Relaxed structures from a DFT study of an N dangling bond (backed by two Si) near the interface of SiO2 on Si3N4 (model 2)

They can include metastable forms and reference structures, such as a clean host or a free molecule. Learned potentials proposed many of the starting structures, and made any amorphous part.

A periodic cell (H16N81O72Si94, charge -1), relaxed in r2SCAN:
263
Lattice="11.3 0 0 0 11.3 0 -0.2279 0.9257 25.4412" pbc="T T T"
Si 1.501 0.649 0.142
O 9.847 2.138 0.073
O 3.096 3.375 0.117
O 10.486 9.244 0.102
H 6.293 5.016 0.379
N 7.229 5.168 0.738
H 2.414 9.154 0.69
O 10.664 6.54 0.814
Si 8.705 1.291 0.894
N 2.085 5.814 0.859
O 2.895 0.926 0.966
H 7.632 8.997 0.961
N 0.306 0.144 1.23
H 2.589 6.639 1.172
N 6.96 8.287 1.204
N 7.328 2.342 1.334
Si 0.212 9.691 1.297
Si 3.078 2.466 1.474
N 9.578 4.225 1.549
N 1.813 9.085 1.503
Si 7.297 6.62 1.645
Si 7.872 3.946 1.786
H 5.651 0.433 1.894
N 1.557 2.997 2.211
Si 1.718 4.813 2.215
Si 10.177 5.742 2.171
Si 5.995 1.779 2.393
N 9.211 0.853 2.493
N 4.477 2.729 2.477
N 5.825 6.653 2.484
Si 5.849 8.342 2.529
N 8.715 6.507 2.734
Si 10.792 0.191 2.774
N 10.775 9.769 2.82
N 4.289 8.891 2.92
N 0.358 5.559 3.038
Si 2.656 9.305 3.017
H 5.34 6.016 3.085
H 2.58 0.376 3.312
H 10.179 9.113 3.296
N 7.472 4.254 3.476
N 2.755 4.887 3.57
N 2.819 10.85 3.828
Si 1.091 2.446 3.897
Si 3.786 3.523 3.935
Si 8.445 1.229 3.999
N 6.776 1.738 3.961
N 0.274 0.933 4.108
N 6.451 8.927 4.084
Si 8.152 5.669 4.162
N 1.937 8.29 4.207
H 1.012 8.661 4.431
Si 1.211 5.085 4.496
N 2.655 2.411 4.596
Si 4.794 8.793 4.601
Si 6.708 3.333 4.726
N 0.333 3.64 4.896
N 9.158 2.441 5.049
N 5.046 3.762 5.065
N 9.545 5.452 5.186
N 6.996 6.427 5.192
N 4.24 7.211 5.19
N 8.826 11.257 5.154
Si 7.305 8.13 5.318
Si 2.58 7.428 5.526
N 8.98 8.246 5.513
Si 3.341 11.134 5.467
Si 10.059 3.834 5.616
Si 0.412 0.246 5.801
N 1.783 5.898 5.815
N 4.256 9.782 5.861
N 11.197 9.885 5.904
Si 9.456 9.848 5.959
Si 5.53 6.706 6.142
N 4.277 1.105 6.214
Si 2.837 2.025 6.248
N 1.971 0.501 6.343
Si 9.191 1.242 6.288
N 7.343 3.808 6.275
Si 9.554 6.786 6.37
N 6.249 8.226 6.701
Si 4.854 3.861 6.826
N 10.761 1.187 6.887
N 11.009 7.175 7.108
N 2.049 8.029 7.079
N 3.183 3.474 7.16
Si 0.487 8.822 7.219
Si 5.337 9.577 7.231
N 5.452 5.466 7.305
Si 1.249 6.458 7.324
N 10.165 3.813 7.423
Si 7.197 5.179 7.38
N 8.884 10.096 7.547
N 6.166 11.051 7.494
N 8.2 1.456 7.648
N 8.568 6.178 7.645
Si 5.05 1.058 7.724
Si 7.297 2.857 7.746
N 5.625 2.651 7.833
Si 10.827 2.361 8.128
Si 7.733 11.159 8.141
H 9.694 9.888 8.202
N 1.124 2.64 8.628
Si 2.354 3.798 8.611
Si 9.277 4.848 8.573
N 0.007 9.518 8.606
N 1.81 5.479 8.674
N 4.63 9.36 8.737
N 7.705 4.149 8.765
H 4.144 8.472 8.936
N 4.282 0.793 9.294
H 7.712 11.052 9.569
N 10.356 1.912 9.829
N 10.093 5.251 10.024
Si 4.503 10.513 9.966
N 3.221 3.421 10.136
Si 2.194 6.417 10.062
N 3.694 7.274 10.06
Si 0.019 8.853 10.095
Si 0.72 2.148 10.234
H 4.574 6.833 10.292
N 1.357 7.841 10.446
Si 3.572 1.765 10.518
N 9.756 8.117 10.643
H 7.058 8.409 10.62
N 1.951 1.144 10.802
N 3.091 10.07 10.947
Si 9.643 6.515 11.079
Si 2.885 8.4 11.117
N 7.843 1.575 11.248
N 0.717 3.513 11.248
N 0.243 10.149 11.194
N 5.759 10.706 11.17
Si 9.504 1.984 11.372
H 7.236 2.373 11.393
Si 8.276 8.666 11.384
Si 2.295 3.973 11.516
Si 10.709 4.503 11.509
N 8.605 10.337 11.46
Si 1.71 10.949 11.546
N 2.259 5.619 11.592
O 8.063 6.284 11.636
Si 7.29 11.352 11.744
Si 10.158 10.621 12.021
N 4.416 1.61 12.116
N 9.526 3.499 12.192
N 10.44 0.981 12.422
O 4.653 5.358 12.419
N 10.731 6.025 12.359
Si 5.106 11.368 12.604
N 3.264 7.868 12.704
Si 3.274 6.188 12.834
O 2.678 3.389 12.969
O 7.043 3.918 12.966
N 8.16 8.253 13.117
Si 7.81 6.578 13.273
N 1.561 11.228 13.302
Si 5.74 4.751 13.444
H 3.63 8.51 13.388
N 6.639 11.403 13.399
Si 3.925 2.542 13.506
Si 8.586 3.893 13.543
O 4.075 10.519 13.5
N 10.3 10.156 13.684
Si -0.052 11.585 13.814
O 6.375 6.177 13.964
N 8.875 5.491 14.14
Si 10.41 6.274 14.063
O 4.944 3.581 14.259
Si 9.182 9.05 14.276
Si 2.897 11.288 14.319
O 2.899 5.766 14.361
O 3.458 1.488 14.634
O 8.776 2.795 14.737
O 10.095 7.75 14.735
O 0.318 5.687 14.966
Si 6.933 10.998 15.043
O 0.076 0.919 15.276
O 8.173 9.924 15.265
Si 1.823 5.553 15.542
O 5.614 10.315 15.724
O 2.878 10.547 15.755
O 7.143 1.088 15.898
Si 8.281 2.205 16.17
O 1.893 4.055 16.163
Si 4.25 10.142 16.553
O 2.177 6.647 16.69
Si 10.971 0.881 16.843
O 9.428 1.342 16.946
O 4.044 8.588 16.924
O 7.819 3.506 17.062
O 3.039 2.015 17.333
Si 1.795 3.031 17.404
O 9.007 5.962 17.404
O 0.476 2.109 17.499
O 10.667 8.088 17.531
O 0.057 10.716 17.478
Si 2.954 7.663 17.678
Si 7.894 4.877 17.941
O 4.328 11.054 17.887
O 6.403 5.552 18.064
Si 0.245 9.273 18.239
Si 10.105 6.766 18.301
O 1.795 8.678 18.318
Si 3.758 1.133 18.467
O 0.093 5.866 18.74
O 3.937 6.769 18.661
O 1.813 3.87 18.782
O 4.954 2.055 19.047
Si 5.255 5.942 19.174
O 8.476 4.556 19.417
O 2.708 0.819 19.682
Si 0.843 4.777 19.693
O 9.403 7.292 19.675
O 10.857 9.471 19.723
O 4.692 4.565 19.824
O 8.776 2.107 20.097
Si 4.95 3.061 20.314
O 10.93 3.859 20.309
Si 9.324 3.634 20.429
O 6.014 6.741 20.376
Si 9.874 8.514 20.626
O 1.881 5.445 20.746
O 6.435 11.751 20.769
Si 7.481 1.68 20.983
O 6.429 2.943 20.985
O 8.527 9.178 21.247
Si 2.936 1.148 21.256
O 3.736 2.587 21.315
O 10.781 7.955 21.847
O 8.905 3.999 21.939
O 3.973 11.341 21.857
O 1.519 1.109 22.047
Si 5.912 6.5 21.986
Si 2.657 6.032 22.067
Si 5.564 11.316 22.109
O 4.284 6.25 22.199
O 2.105 7.547 22.172
O 8.164 1.311 22.413
O 6.097 9.845 22.379
Si 7.52 9.102 22.538
O 1.113 9.925 22.548
O 6.633 5.189 22.562
O 6.881 7.612 22.716
Si 0.814 8.353 22.674
Si 0.787 11.397 23.114
Si 7.918 4.426 23.155
O 2.137 5.039 23.232
O 5.874 0.933 23.433
O 10.475 11.537 23.362
O 8.379 9.815 23.741
Si 7.338 1.567 23.79
O 7.237 3.164 23.922
O 8.88 5.194 24.2
O 0.582 7.994 24.215
Si 9.35 10.954 24.44
O 1.024 2.824 24.549
Si 1.55 4.371 24.58
O 1.504 11.611 24.56
N 0.141 5.264 25.051
N 8.244 12.199 25.108
Si 9.853 4.669 25.419
Si 0.42 6.943 25.407

A periodic cell (H16N81O72Si94, net moment 1 μB), relaxed in r2SCAN:
263
Lattice="11.3 0 0 0 11.3 0 -0.2279 0.9257 25.4412" pbc="T T T"
Si 1.511 0.663 0.138
O 9.861 2.149 0.089
O 3.103 3.393 0.117
O 10.484 9.259 0.116
H 6.315 5.035 0.355
N 7.239 5.189 0.742
H 2.414 9.167 0.679
O 10.68 6.558 0.812
Si 8.71 1.3 0.89
N 2.096 5.832 0.865
H 7.625 9.021 0.914
O 2.901 0.943 0.975
N 0.321 0.161 1.238
H 2.607 6.657 1.165
N 6.972 8.309 1.2
N 7.337 2.36 1.343
Si 0.218 9.709 1.296
Si 3.085 2.487 1.469
N 1.82 9.103 1.498
N 9.589 4.242 1.552
Si 7.309 6.643 1.639
Si 7.883 3.965 1.784
H 5.657 0.452 1.906
N 1.566 3.022 2.216
Si 1.727 4.837 2.216
Si 10.187 5.762 2.163
Si 6.003 1.8 2.394
N 9.213 0.861 2.498
N 4.482 2.749 2.481
N 5.848 6.682 2.497
Si 5.865 8.37 2.52
N 8.729 6.532 2.733
Si 10.799 0.207 2.769
N 10.792 9.781 2.835
N 4.306 8.927 2.914
N 0.363 5.579 3.045
Si 2.669 9.329 3.001
H 5.349 6.039 3.079
H 10.109 9.152 3.227
H 2.661 0.394 3.266
N 7.484 4.279 3.48
N 2.758 4.908 3.584
N 2.809 10.873 3.824
Si 1.098 2.469 3.889
Si 3.791 3.542 3.933
Si 8.451 1.255 3.997
N 6.783 1.763 3.968
N 0.271 0.96 4.11
N 6.466 8.959 4.082
Si 8.162 5.695 4.154
N 1.95 8.297 4.183
H 0.981 8.584 4.314
Si 1.213 5.102 4.494
N 2.658 2.428 4.596
Si 4.808 8.827 4.591
Si 6.712 3.361 4.724
N 0.342 3.659 4.906
N 9.167 2.469 5.053
N 5.05 3.788 5.066
N 9.557 5.482 5.195
N 7.017 6.453 5.203
N 4.252 7.238 5.182
N 8.833 11.286 5.17
Si 7.313 8.159 5.316
Si 2.594 7.446 5.5
N 8.994 8.273 5.522
Si 3.341 11.165 5.455
Si 10.068 3.859 5.617
Si 0.414 0.298 5.787
N 1.763 5.938 5.817
N 4.253 9.808 5.852
N 11.2 9.933 5.942
Si 9.446 9.88 5.966
Si 5.539 6.734 6.138
N 4.273 1.135 6.21
Si 2.836 2.054 6.247
Si 9.192 1.281 6.292
N 7.345 3.836 6.278
N 1.97 0.523 6.352
Si 9.541 6.806 6.37
N 6.254 8.256 6.697
Si 4.857 3.891 6.823
N 10.759 1.203 6.903
N 11.021 7.215 7.112
N 2.073 8.062 7.07
Si 0.52 8.818 7.123
N 3.182 3.506 7.159
Si 5.332 9.603 7.22
N 5.456 5.497 7.304
Si 1.283 6.478 7.343
N 10.169 3.84 7.428
Si 7.203 5.209 7.378
N 8.822 10.104 7.538
N 6.145 11.083 7.492
N 8.194 1.483 7.648
Si 5.035 1.089 7.722
Si 7.289 2.885 7.747
N 8.582 6.205 7.662
N 5.618 2.679 7.836
Si 10.829 2.39 8.132
Si 7.702 11.199 8.139
H 9.477 9.738 8.241
N 1.128 2.662 8.629
Si 2.364 3.811 8.618
Si 9.274 4.859 8.586
N 11.178 9.241 8.614
N 1.82 5.502 8.689
N 4.622 9.374 8.723
N 7.699 4.176 8.766
H 4.143 8.486 8.921
N 4.274 0.808 9.29
H 7.702 11.067 9.564
N 10.359 1.928 9.827
N 10.083 5.247 10.044
Si 4.503 10.526 9.953
N 3.224 3.431 10.143
Si 2.222 6.41 10.095
N 3.708 7.279 10.063
Si 0.723 2.165 10.234
Si -0.004 8.739 10.214
H 4.597 6.844 10.268
Si 3.575 1.774 10.523
N 1.381 7.829 10.509
H 7.047 8.367 10.623
N 9.738 8.079 10.705
N 1.949 1.148 10.79
N 3.086 10.067 10.926
Si 9.601 6.469 11.128
Si 2.933 8.399 11.145
N 0.217 10.19 11.067
N 7.843 1.577 11.237
N 5.753 10.711 11.158
N 0.726 3.521 11.253
Si 9.501 1.99 11.371
H 7.238 2.373 11.403
Si 8.238 8.65 11.418
N 8.579 10.32 11.434
Si 2.305 3.974 11.533
Si 10.715 4.494 11.532
Si 1.711 10.95 11.517
N 2.282 5.619 11.616
O 8.032 6.249 11.674
Si 7.281 11.356 11.735
Si 10.136 10.622 11.969
N 4.41 1.609 12.117
N 9.53 3.491 12.207
N 10.435 0.962 12.401
O 4.672 5.322 12.437
N 10.723 6.011 12.383
Si 5.104 11.368 12.599
N 3.338 7.859 12.713
Si 3.311 6.175 12.857
O 2.67 3.38 12.982
O 7.051 3.885 13.008
N 8.129 8.234 13.136
Si 7.792 6.554 13.317
N 1.55 11.176 13.268
H 3.675 8.494 13.418
N 6.638 11.404 13.388
Si 3.909 2.523 13.52
Si 5.743 4.713 13.481
O 4.072 10.505 13.476
Si 8.597 3.873 13.574
N 10.315 10.097 13.601
Si -0.061 11.539 13.79
O 6.366 6.142 14.011
Si 10.411 6.263 14.094
N 8.877 5.476 14.166
O 4.933 3.546 14.283
Si 9.181 9.039 14.265
Si 2.884 11.249 14.302
O 2.915 5.767 14.376
O 3.418 1.457 14.621
O 10.084 7.745 14.742
O 8.813 2.773 14.754
O 0.334 5.692 14.977
Si 6.937 11.005 15.038
O 8.203 9.954 15.239
O 0.051 0.846 15.256
Si 1.838 5.552 15.561
O 5.621 10.308 15.702
O 2.88 10.506 15.732
O 7.146 1.093 15.891
Si 8.297 2.193 16.188
O 1.911 4.05 16.16
Si 4.259 10.128 16.544
O 2.192 6.645 16.702
Si 10.978 0.852 16.837
O 4.063 8.577 16.924
O 9.434 1.312 16.954
O 7.838 3.498 17.067
O 3.056 2.01 17.328
O 0.489 2.094 17.449
Si 1.808 3.02 17.398
O 9.022 5.956 17.407
O 10.687 8.076 17.537
O 0.077 10.699 17.481
Si 2.974 7.659 17.691
Si 7.91 4.872 17.949
O 4.335 11.053 17.865
O 6.418 5.545 18.063
Si 0.263 9.26 18.25
Si 10.118 6.758 18.31
O 1.816 8.674 18.327
Si 3.772 1.128 18.465
O 0.104 5.854 18.744
O 3.957 6.766 18.668
O 1.81 3.848 18.78
O 4.97 2.046 19.045
Si 5.274 5.934 19.177
O 8.492 4.55 19.422
O 2.723 0.81 19.678
Si 0.853 4.765 19.697
O 9.414 7.287 19.681
O 10.871 9.463 19.729
O 4.705 4.558 19.821
O 8.788 2.101 20.105
Si 4.963 3.055 20.313
O 10.942 3.85 20.321
Si 9.336 3.628 20.438
O 6.036 6.731 20.377
Si 9.882 8.512 20.632
O 1.899 5.435 20.74
O 6.444 11.746 20.777
Si 7.49 1.675 20.988
O 6.44 2.939 20.989
Si 2.946 1.144 21.253
O 3.746 2.582 21.31
O 8.536 9.18 21.251
O 8.914 3.997 21.947
O 10.785 7.958 21.859
O 3.979 11.337 21.861
O 1.529 1.114 22.046
Si 5.924 6.501 21.988
Si 2.669 6.037 22.056
Si 5.569 11.314 22.116
O 4.295 6.255 22.194
O 2.111 7.551 22.157
O 8.171 1.31 22.422
O 6.104 9.845 22.393
Si 7.529 9.103 22.541
O 1.123 9.932 22.547
O 6.637 5.188 22.574
O 6.894 7.612 22.72
Si 0.826 8.36 22.668
Si 0.796 11.404 23.111
Si 7.925 4.427 23.159
O 2.144 5.053 23.23
O 5.877 0.936 23.439
O 10.485 11.542 23.369
O 8.387 9.818 23.748
Si 7.339 1.57 23.793
O 7.248 3.167 23.936
O 8.885 5.197 24.207
O 0.608 8.007 24.215
Si 9.355 10.961 24.439
O 1.034 2.839 24.551
Si 1.56 4.386 24.573
O 1.509 11.622 24.563
N 0.152 5.278 25.058
N 8.248 12.206 25.115
Si 9.864 4.68 25.419
Si 0.435 6.957 25.402

A periodic cell (H16N81O72Si94, net moment 1 μB), relaxed in r2SCAN:
263
Lattice="11.3 0 0 0 11.3 0 -0.2279 0.9257 25.4412" pbc="T T T"
Si 1.512 0.64 0.145
O 9.862 2.12 0.102
O 3.108 3.369 0.123
O 10.482 9.242 0.118
H 6.31 5.003 0.362
N 7.237 5.155 0.746
H 2.422 9.153 0.676
O 10.671 6.532 0.815
Si 8.711 1.268 0.903
N 2.093 5.81 0.853
H 7.633 8.988 0.916
O 2.909 0.912 0.973
N 0.325 0.136 1.246
H 2.606 6.633 1.156
N 6.978 8.279 1.202
Si 0.224 9.682 1.296
N 7.341 2.326 1.352
Si 3.094 2.454 1.471
N 1.828 9.079 1.495
N 9.586 4.212 1.559
Si 7.31 6.612 1.64
Si 7.881 3.933 1.788
H 5.664 0.413 1.914
N 1.572 2.985 2.213
Si 1.731 4.804 2.201
Si 10.187 5.731 2.166
Si 6.008 1.762 2.401
N 9.211 0.814 2.513
N 4.491 2.714 2.483
N 5.851 6.654 2.5
Si 5.874 8.342 2.525
N 8.728 6.501 2.736
Si 10.804 0.171 2.778
N 10.803 9.746 2.838
N 4.317 8.903 2.917
N 0.369 5.546 3.034
Si 2.676 9.297 3.001
H 5.347 6.013 3.081
H 10.119 9.115 3.227
H 2.631 0.36 3.283
N 7.481 4.246 3.483
N 2.767 4.877 3.565
N 2.815 10.838 3.829
Si 1.105 2.433 3.887
Si 3.798 3.513 3.931
Si 8.452 1.21 4.013
N 6.787 1.723 3.978
N 0.277 0.923 4.118
N 6.475 8.928 4.089
Si 8.16 5.663 4.155
N 1.962 8.251 4.171
H 0.991 8.528 4.302
Si 1.221 5.066 4.479
N 2.665 2.402 4.596
Si 4.816 8.799 4.593
Si 6.714 3.325 4.726
N 0.347 3.626 4.893
N 9.177 2.436 5.048
N 5.055 3.757 5.068
N 9.562 5.448 5.183
N 7.021 6.423 5.209
N 4.266 7.207 5.179
N 8.841 11.251 5.213
Si 7.318 8.129 5.324
Si 2.606 7.396 5.487
N 8.997 8.24 5.53
Si 3.349 11.135 5.459
Si 10.078 3.831 5.606
Si 0.425 0.262 5.8
N 1.78 5.887 5.803
N 4.263 9.78 5.855
N 11.203 9.896 5.944
Si 9.462 9.835 5.985
Si 5.546 6.705 6.146
N 4.285 1.106 6.213
Si 2.846 2.025 6.247
N 1.981 0.498 6.349
Si 9.213 1.269 6.296
N 7.357 3.793 6.277
Si 9.566 6.771 6.359
N 6.26 8.229 6.711
Si 4.866 3.859 6.826
N 10.772 1.175 6.911
N 2.085 8.007 7.05
N 11.021 7.197 7.11
Si 0.545 8.788 7.126
N 3.193 3.474 7.164
Si 5.335 9.582 7.227
N 5.467 5.462 7.306
Si 1.266 6.442 7.312
N 10.179 3.811 7.416
Si 7.214 5.172 7.368
N 6.157 11.059 7.507
N 8.587 6.176 7.644
N 8.839 10.018 7.581
Si 5.041 1.065 7.729
N 8.216 1.436 7.658
N 5.634 2.65 7.837
Si 7.306 2.846 7.751
Si 10.84 2.367 8.136
H 9.011 9.254 8.225
Si 7.717 11.159 8.155
N 1.131 2.65 8.638
Si 2.366 3.798 8.614
Si 9.287 4.84 8.568
N 0.321 9.483 8.635
N 1.817 5.484 8.669
N 4.614 9.377 8.732
N 7.72 4.143 8.76
H 4.108 8.501 8.914
N 4.266 0.81 9.294
H 7.698 11.008 9.578
N 10.356 1.928 9.832
N 10.099 5.268 10.012
Si 4.491 10.532 9.962
N 3.22 3.439 10.144
Si 2.198 6.417 10.058
N 3.679 7.292 10.053
Si 0.717 2.172 10.246
Si -0.001 8.853 10.166
H 4.573 6.863 10.252
N 1.347 7.856 10.428
Si 3.568 1.781 10.527
N 9.728 8.14 10.572
H 7.05 8.443 10.6
N 1.942 1.162 10.811
N 3.07 10.086 10.936
Si 9.626 6.531 11.052
Si 2.898 8.42 11.118
N 7.837 1.59 11.239
N 0.205 10.18 11.192
N 5.746 10.722 11.167
N 0.711 3.539 11.254
Si 9.496 2.01 11.373
H 7.228 2.389 11.377
Si 8.255 8.687 11.389
Si 2.29 3.993 11.522
Si 10.704 4.531 11.511
N 8.591 10.356 11.461
N 2.244 5.644 11.591
O 8.05 6.328 11.606
Si 1.698 10.97 11.554
Si 7.275 11.373 11.75
Si 10.128 10.661 12.045
N 4.409 1.627 12.117
N 9.515 3.528 12.183
N 10.714 6.07 12.339
N 10.432 1.012 12.431
O 4.637 5.375 12.413
Si 5.093 11.382 12.607
N 3.253 7.886 12.699
Si 3.264 6.203 12.841
O 2.673 3.41 12.971
O 7.036 3.945 12.95
N 8.169 8.269 13.105
Si 7.803 6.595 13.259
N 1.547 11.233 13.302
Si 5.731 4.77 13.436
H 3.586 8.531 13.398
N 6.626 11.417 13.398
Si 3.918 2.559 13.511
Si 8.574 3.91 13.542
O 4.056 10.53 13.489
N 10.283 10.186 13.694
Si -0.058 11.611 13.829
O 6.366 6.204 13.94
N 8.868 5.513 14.12
Si 10.402 6.3 14.059
O 4.941 3.599 14.254
Si 9.172 9.071 14.287
Si 2.886 11.298 14.323
O 2.889 5.784 14.362
O 3.446 1.5 14.629
O 8.763 2.811 14.729
O 10.087 7.772 14.733
O 0.316 5.705 14.942
Si 6.915 11.015 15.05
O 0.088 0.94 15.284
O 8.15 9.931 15.262
Si 1.812 5.564 15.549
O 5.593 10.334 15.716
O 2.865 10.554 15.752
O 7.135 1.107 15.892
Si 8.276 2.221 16.17
O 1.876 4.062 16.156
Si 4.236 10.15 16.559
O 2.168 6.656 16.692
Si 10.97 0.893 16.855
O 9.423 1.348 16.931
O 4.035 8.594 16.918
O 7.819 3.52 17.058
O 3.031 2.025 17.332
Si 1.789 3.044 17.408
O 9.008 5.969 17.404
O 0.466 2.124 17.51
O 10.665 8.096 17.53
O 0.053 10.725 17.476
Si 2.95 7.67 17.685
Si 7.894 4.888 17.948
O 4.314 11.064 17.887
O 6.402 5.561 18.066
Si 0.241 9.281 18.242
Si 10.102 6.776 18.305
O 1.792 8.688 18.319
Si 3.749 1.145 18.472
O 0.092 5.88 18.748
O 3.937 6.776 18.661
O 1.814 3.89 18.779
O 4.95 2.061 19.049
Si 5.255 5.947 19.179
O 8.477 4.559 19.419
O 2.7 0.831 19.686
Si 0.841 4.787 19.699
O 9.394 7.304 19.674
O 10.853 9.48 19.723
O 4.691 4.569 19.826
O 8.776 2.109 20.101
Si 4.95 3.066 20.32
O 10.93 3.863 20.309
Si 9.325 3.636 20.431
O 6.016 6.74 20.383
Si 9.872 8.521 20.628
O 1.881 5.447 20.754
O 6.436 11.753 20.775
Si 7.481 1.681 20.987
O 6.429 2.945 20.99
Si 2.936 1.153 21.262
O 3.736 2.592 21.321
O 8.53 9.185 21.256
O 10.787 7.952 21.84
O 8.907 3.999 21.943
O 3.973 11.344 21.859
Si 5.916 6.498 21.993
O 1.521 1.111 22.058
Si 2.663 6.031 22.071
Si 5.563 11.317 22.113
O 4.289 6.244 22.207
O 2.113 7.546 22.181
O 8.166 1.311 22.419
O 6.098 9.847 22.388
Si 7.52 9.101 22.543
O 6.638 5.188 22.578
O 1.115 9.923 22.55
O 6.884 7.611 22.724
Si 0.817 8.35 22.669
Si 0.789 11.393 23.116
Si 7.922 4.421 23.162
O 2.142 5.037 23.238
O 5.874 0.932 23.44
O 10.478 11.531 23.374
Si 7.338 1.563 23.795
O 8.38 9.807 23.753
O 7.246 3.16 23.939
O 8.891 5.175 24.214
O 0.576 7.987 24.211
Si 9.351 10.945 24.443
O 1.036 2.817 24.559
Si 1.562 4.365 24.581
O 1.503 11.6 24.568
N 0.151 5.252 25.067
N 8.244 12.189 25.117
Si 9.865 4.651 25.427
Si 0.425 6.936 25.4
